Relaxed surfaces of AlGeTa2Co2 (P-4m2)

Miller indices refer to the conventional cell with roughly a = 4.1 Å, c = 5.7 Å. A slab's termination, or an adsorbate's site, needn't be the most stable one. Unless it was free, the lattice is the bulk crystal's, which may come from another functional.

A (101) slab (4 Al, 8 Co, 4 Ge and 8 Ta atoms, net moment 2.3 μB), relaxed in r2SCAN with the first 12 atoms held:
24
Lattice="4.0239 0 0 0 6.9856 0 0 0 26.4124" pbc="T T F"
Ge 2.012 1.175 10.739
Al 0 4.668 10.739
Co 0 2.334 11.556
Co 2.012 5.842 11.567
Ta 0 0.016 12.384
Ta 2.012 3.509 12.384
Al 0 2.35 14.029
Ge 2.012 5.843 14.029
Co 0 0.016 14.846
Co 2.012 3.524 14.856
Ta 2.012 1.191 15.673
Ta 0 4.684 15.673
Al 0 6.98 7.598
Ge 2.012 3.525 7.766
Co 0 4.652 8.231
Co 2.012 1.201 8.256
Ta 0 2.303 9.124
Ta 2.012 5.865 9.107
Al 0 0.024 17.318
Ge 2.012 3.52 17.311
Co 2.012 1.192 18.196
Co 0 4.682 18.163
Ta 0 2.355 18.854
Ta 2.012 5.858 18.88

A (001) slab (2 Al, 4 Co, 2 Ge and 4 Ta atoms, net moment 1 μB), relaxed in r2SCAN with the first 6 atoms held:
12
Lattice="4.0239 0 0 0 4.0239 0 0 0 24.9021" pbc="T T F"
Al 0 0 10.305
Ta 2.012 2.012 10.305
Co 0 2.012 11.742
Ta 0 0 13.16
Ge 2.012 2.012 13.16
Co 2.012 0 14.578
Ge 2.012 2.012 7.42
Ta 0 0 7.51
Co 2.012 0 8.821
Al 0 0 16.038
Ta 2.012 2.012 15.968
Co 0 2.012 17.407

A (100) slab (3 Al, 6 Co, 3 Ge and 6 Ta atoms, net moment 3.4 μB), relaxed in r2SCAN with the first 6 atoms held:
18
Lattice="4.0239 0 0 0 5.7102 0 0 0 24.9598" pbc="T T F"
Al 0 0 11.474
Co 2.012 1.437 11.474
Ta 0 2.855 11.474
Ta 2.012 0 13.486
Ge 2.012 2.855 13.486
Co 0 4.273 13.486
Al 0 0.042 7.424
Co 2.012 1.489 7.466
Ta 0 2.864 7.576
Co 0 4.27 9.42
Ta 2.012 0.052 9.456
Ge 2.012 2.877 9.509
Co 2.012 1.423 15.535
Ta 0 2.866 15.474
Al 0 5.701 15.493
Ta 2.012 0.153 17.443
Ge 2.012 3.009 17.442
Co 0 4.327 17.511

A (110) slab (8 Al, 16 Co, 8 Ge and 16 Ta atoms, net moment 6 μB), relaxed in r2SCAN:
48
Lattice="5.6907 0 0 0 11.4204 0 0 0 26.2814" pbc="T T F"
Co 1.393 1.466 7.524
Co 4.297 4.244 7.524
Ge 0 8.565 8.841
Al 2.84 0.017 8.863
Ge 0 2.855 8.888
Ta 2.845 2.855 8.907
Al 2.851 5.693 8.863
Ta 5.67 5.738 8.928
Ta 0.021 11.393 8.928
Ta 2.845 8.565 8.953
Co 4.285 1.411 10.27
Co 1.405 4.299 10.27
Co 4.242 7.171 10.259
Co 1.448 9.959 10.259
Ta 2.853 0 11.742
Ta 0 2.855 11.724
Ge 2.845 2.855 11.707
Ta 2.838 5.711 11.742
Al 5.686 5.716 11.718
Ta 0 8.565 11.749
Ge 2.845 8.565 11.733
Al 0.005 11.415 11.718
Co 1.426 1.447 13.144
Co 4.265 4.263 13.144
Co 1.419 7.158 13.137
Co 4.271 9.973 13.137
Ta 0.007 0 14.54
Ge 0 2.855 14.548
Ta 2.845 2.855 14.532
Ta 5.683 5.71 14.54
Al 2.85 0.005 14.563
Al 2.841 5.705 14.563
Ge 0 8.565 14.575
Ta 2.845 8.565 14.558
Co 4.294 1.461 16.023
Co 1.397 4.249 16.023
Co 4.251 7.121 16.011
Co 1.44 10.009 16.011
Ta 0 2.855 17.328
Ta 2.866 0.028 17.354
Ge 2.845 2.855 17.44
Al 0.006 5.727 17.418
Ta 2.825 5.682 17.354
Ta 0 8.565 17.374
Ge 2.845 8.565 17.393
Al 5.685 11.403 17.418
Co 1.452 7.176 18.758
Co 4.239 9.955 18.758

A (111) slab (10 Al, 20 Co, 10 Ge and 20 Ta atoms, net moment 5 μB), relaxed in r2SCAN:
60
Lattice="5.6907 0 0 0 12.7597 0 0 0 27.6335" pbc="T T F"
Co 1.464 4.562 8.145
Co 4.333 10.948 8.112
Al 4.008 0.503 8.458
Ge 0.037 9.102 8.502
Ge 2.886 2.669 8.623
Ta 0.039 2.672 8.827
Ta 2.931 9.115 8.761
Ta 1.32 6.951 8.917
Co 1.407 0.73 9.349
Co 4.249 7.084 9.335
Ta 0.002 11.506 10.025
Al 2.806 11.537 10.018
Ta 2.884 5.024 10.077
Al 5.627 5.092 10.076
Co 4.34 3.168 10.641
Co 1.456 9.551 10.561
Ge 0.02 1.29 11.306
Ta 2.829 1.31 11.267
Ge 2.842 7.688 11.282
Ta 5.642 7.719 11.276
Co 1.432 5.818 11.858
Co 4.278 12.17 11.88
Al 0.011 10.247 12.541
Ta 2.86 10.242 12.537
Ta 0.03 3.843 12.587
Al 2.862 3.831 12.591
Co 1.436 1.922 13.185
Co 4.269 8.296 13.162
Ta 0.007 0.017 13.817
Ge 2.849 0.017 13.817
Ta 2.85 6.397 13.817
Ge 5.686 6.397 13.817
Co 1.436 10.873 14.448
Co 4.269 4.498 14.471
Ta 0.03 8.952 15.046
Al 2.862 8.963 15.043
Al 0.011 2.547 15.092
Ta 2.86 2.553 15.096
Co 4.278 0.624 15.753
Co 1.432 6.977 15.775
Ge 0.02 11.505 16.328
Ge 2.842 5.107 16.351
Ta 5.642 5.075 16.357
Ta 2.829 11.484 16.367
Co 4.34 9.626 16.992
Co 1.456 3.243 17.072
Ta 0.002 1.289 17.609
Al 2.806 1.257 17.615
Al 5.627 7.702 17.558
Ta 2.884 7.771 17.557
Co 4.249 5.71 18.299
Co 1.407 12.065 18.285
Ta 1.32 5.844 18.717
Ta 0.039 10.123 18.806
Ta 2.931 3.68 18.873
Ge 2.886 10.125 19.01
Ge 0.037 3.692 19.131
Al 4.008 12.291 19.175
Co 4.333 1.846 19.521
Co 1.464 8.233 19.489

A (210) slab (12 Al, 24 Co, 12 Ge and 24 Ta atoms, net moment 3.5 μB), relaxed in r2SCAN:
72
Lattice="8.9978 0 0 0 11.4204 0 0 0 25.6974" pbc="T T F"
Co 8.343 7.212 7.568
Al 1.984 6.988 7.962
Ge 6.476 2.752 8.197
Ge 6.29 8.592 8.238
Ta 6.539 5.751 8.369
Co 1.784 9.662 8.365
Co 1.925 4.38 8.46
Ta 6.425 11.327 8.471
Ta 4.362 4.175 8.819
Co 4.608 1.414 9.229
Ta 0.003 2.77 9.215
Co 4.471 6.934 9.172
Al 0.089 11.331 9.165
Al 0.052 5.642 9.307
Ta 8.982 8.535 9.38
Ge 2.678 2.657 10.129
Co 7.225 4.22 10.09
Ta 2.739 11.274 10.069
Ge 2.747 8.457 10.182
Co 7.178 9.971 10.162
Ta 2.622 5.668 10.364
Co 0.904 1.369 10.968
Al 5.421 5.621 11.04
Ta 5.395 8.456 10.974
Al 5.4 11.324 11.047
Ta 5.468 2.712 11.062
Co 0.875 7.086 11.138
Co 3.634 4.155 11.903
Co 3.616 9.894 11.909
Ge 8.123 2.779 11.955
Ta 8.087 5.634 11.984
Ge 8.049 8.493 11.997
Ta 8.119 11.349 11.961
Al 1.842 11.338 12.713
Ta 1.8 2.785 12.813
Co 6.257 7.058 12.835
Co 6.339 1.348 12.863
Ta 1.8 8.495 12.884
Al 1.758 5.628 12.984
Ge 4.548 2.783 13.701
Ta 4.478 5.638 13.736
Ge 4.474 8.489 13.742
Ta 4.51 11.344 13.714
Co 8.981 4.184 13.789
Co 8.963 9.865 13.794
Co 2.724 1.376 14.559
Ta 7.129 8.422 14.635
Ta 7.202 2.746 14.723
Al 7.197 5.614 14.65
Co 2.695 7.079 14.729
Al 7.176 11.332 14.657
Ta 0.977 11.378 15.334
Ge 0.852 2.747 15.516
Co 5.418 4.261 15.536
Ta 0.86 5.564 15.628
Ge 0.921 8.368 15.569
Co 5.372 9.93 15.608
Ta 3.615 2.824 16.317
Al 3.547 11.353 16.39
Co 8.126 1.224 16.525
Al 3.511 5.621 16.532
Co 7.989 7.124 16.468
Ta 3.596 8.48 16.482
Ta 8.235 9.885 16.879
Ta 6.171 5.617 17.226
Co 1.674 10.09 17.237
Ta 6.058 0.041 17.328
Co 1.815 3.952 17.333
Ge 6.307 2.881 17.46
Ge 6.121 8.462 17.501
Al 1.615 1.278 17.735
Co 4.254 1.501 18.129

A (201) slab (6 Al, 12 Co, 6 Ge and 12 Ta atoms, net moment 5 μB), relaxed in r2SCAN with the first 14 atoms held:
36
Lattice="4.0239 0 0 0 12.1085 0 0 0 26.2857" pbc="T T F"
Ge 2.012 0.687 11.245
Ta 0 6.741 11.245
Co 0 2.025 11.717
Ta 2.012 3.38 12.194
Al 0 9.434 12.194
Co 2.012 10.789 12.672
Ta 0 0.018 13.143
Ge 2.012 6.073 13.143
Co 0 7.41 13.614
Al 0 2.711 14.092
Ta 2.012 8.765 14.092
Co 2.012 4.066 14.569
Ta 0 5.404 15.04
Ge 2.012 11.458 15.04
Ge 2.012 2.305 7.754
Co 0 3.533 7.937
Ta 2.012 4.948 8.529
Al 0 10.888 8.569
Co 2.012 0.127 8.863
Ta 0 1.435 9.367
Ge 2.012 7.515 9.444
Co 0 8.758 9.74
Al 0 4.071 10.315
Ta 2.012 10.134 10.283
Co 2.012 5.398 10.764
Co 0 0.648 15.598
Ta 2.012 2.062 15.982
Al 0 8.103 15.975
Co 2.012 9.444 16.499
Ge 2.012 4.779 16.89
Ta 0 10.727 16.901
Co 0 6.113 17.414
Ta 2.012 7.461 17.808
Al 0 1.56 17.854
Co 2.012 2.878 18.369
Ta 0 4.202 18.74

A (112) slab (6 Al, 12 Co, 6 Ge and 12 Ta atoms, net moment 5.7 μB), relaxed in r2SCAN:
36
Lattice="5.6907 0 0 0 8.0617 0 0 0 24.9901" pbc="T T F"
Co 4.27 2.017 7.446
Ge 5.606 0.018 7.519
Al 5.62 4.069 7.471
Co 4.221 6.098 7.484
Ta 2.762 0.02 7.578
Ta 2.808 4.055 7.551
Co 1.461 4.069 9.442
Co 1.47 0.018 9.455
Ta 0.013 2.052 9.492
Al 2.88 2.051 9.491
Ge 2.86 6.068 9.517
Ta 5.685 6.073 9.474
Al 0.024 0.027 11.5
Ta 2.886 0.038 11.512
Co 4.303 2.059 11.487
Ge 0.026 4.065 11.489
Ta 2.875 4.054 11.5
Co 4.294 6.063 11.466
Co 1.449 0.046 13.524
Ge 2.872 2.043 13.501
Ta 0.029 2.054 13.49
Co 1.458 4.049 13.503
Ta 0.04 6.07 13.478
Al 2.869 6.081 13.49
Ge 0.015 0.04 15.473
Ta 2.839 0.036 15.516
Co 4.306 2.039 15.548
Al 0.034 4.058 15.499
Ta 2.859 4.056 15.499
Co 4.315 6.091 15.535
Ta 5.653 2.053 17.439
Ta 5.607 6.089 17.412
Co 1.376 0.011 17.506
Al 2.775 2.039 17.519
Co 1.424 4.091 17.545
Ge 2.76 6.09 17.471

A (113) slab (14 Al, 28 Co, 14 Ge and 28 Ta atoms, net moment 9.6 μB), relaxed in r2SCAN:
84
Lattice="5.6907 0 0 0 20.5398 0 0 0 25.9744" pbc="T T F"
Co 4.295 1.166 7.915
Co 1.484 11.488 7.911
Ge 4.904 19.471 7.999
Al 2.907 13.522 8.145
Al 5.63 3.175 8.244
Ta 2.82 3.141 8.388
Ta 0.073 13.473 8.36
Co 1.485 15.428 8.693
Co 4.209 5.057 8.761
Ge 5.637 6.953 8.861
Ta 1.303 9.13 9
Ta 2.852 6.969 9.053
Ta 0.024 17.285 9.133
Ge 2.814 17.443 9.071
Co 4.203 9.071 9.346
Co 1.283 19.329 9.36
Al 2.795 0.744 9.819
Ta 2.855 11.239 9.847
Al 5.602 11.156 9.829
Ta 5.63 0.867 9.876
Co 1.426 2.803 10.243
Co 4.333 13.124 10.207
Ta 2.851 15.054 10.611
Ge 2.812 4.724 10.696
Ta 5.662 4.746 10.651
Ge 0.034 15.021 10.682
Co 1.409 6.747 10.935
Co 4.301 17.002 10.982
Al 2.804 8.714 11.372
Ta 5.598 8.69 11.393
Ta 2.828 18.997 11.393
Al 5.673 18.991 11.405
Co 1.397 10.674 11.728
Co 4.256 0.435 11.824
Ta 2.822 2.377 12.239
Ge 5.668 2.415 12.247
Ta 0.021 12.663 12.218
Ge 2.859 12.699 12.211
Co 4.221 4.364 12.611
Co 1.436 14.624 12.596
Ta 2.817 6.35 12.987
Al 5.661 6.35 12.987
Ta 0.029 16.62 12.987
Al 2.868 16.62 12.987
Co 4.221 8.336 13.363
Co 1.436 18.616 13.379
Ta 2.822 10.323 13.736
Ge 5.668 10.284 13.728
Ta 0.021 0.036 13.756
Ge 2.859 0 13.763
Co 1.397 2.025 14.247
Co 4.256 12.265 14.15
Al 2.804 3.986 14.602
Ta 5.598 4.01 14.581
Ta 2.828 14.243 14.581
Al 5.673 14.249 14.569
Co 1.409 5.953 15.04
Co 4.301 16.238 14.992
Ge 2.812 7.976 15.279
Ta 5.662 7.953 15.323
Ge 0.034 18.219 15.293
Ta 2.851 18.186 15.364
Co 1.426 9.897 15.732
Co 4.333 20.115 15.767
Ta 2.855 1.461 16.127
Al 5.602 1.544 16.145
Ta 5.63 11.832 16.098
Al 2.795 11.955 16.155
Co 4.203 3.629 16.628
Co 1.283 13.911 16.614
Ta 0.024 15.954 16.841
Ta 2.852 5.73 16.922
Ge 2.814 15.797 16.903
Ta 1.303 3.57 16.974
Ge 5.637 5.746 17.113
Co 4.209 7.643 17.214
Co 1.485 17.811 17.281
Ta 2.82 9.559 17.587
Ta 0.073 19.767 17.615
Al 5.63 9.525 17.73
Al 2.907 19.717 17.829
Ge 4.904 13.768 17.975
Co 1.484 1.212 18.063
Co 4.295 11.534 18.06
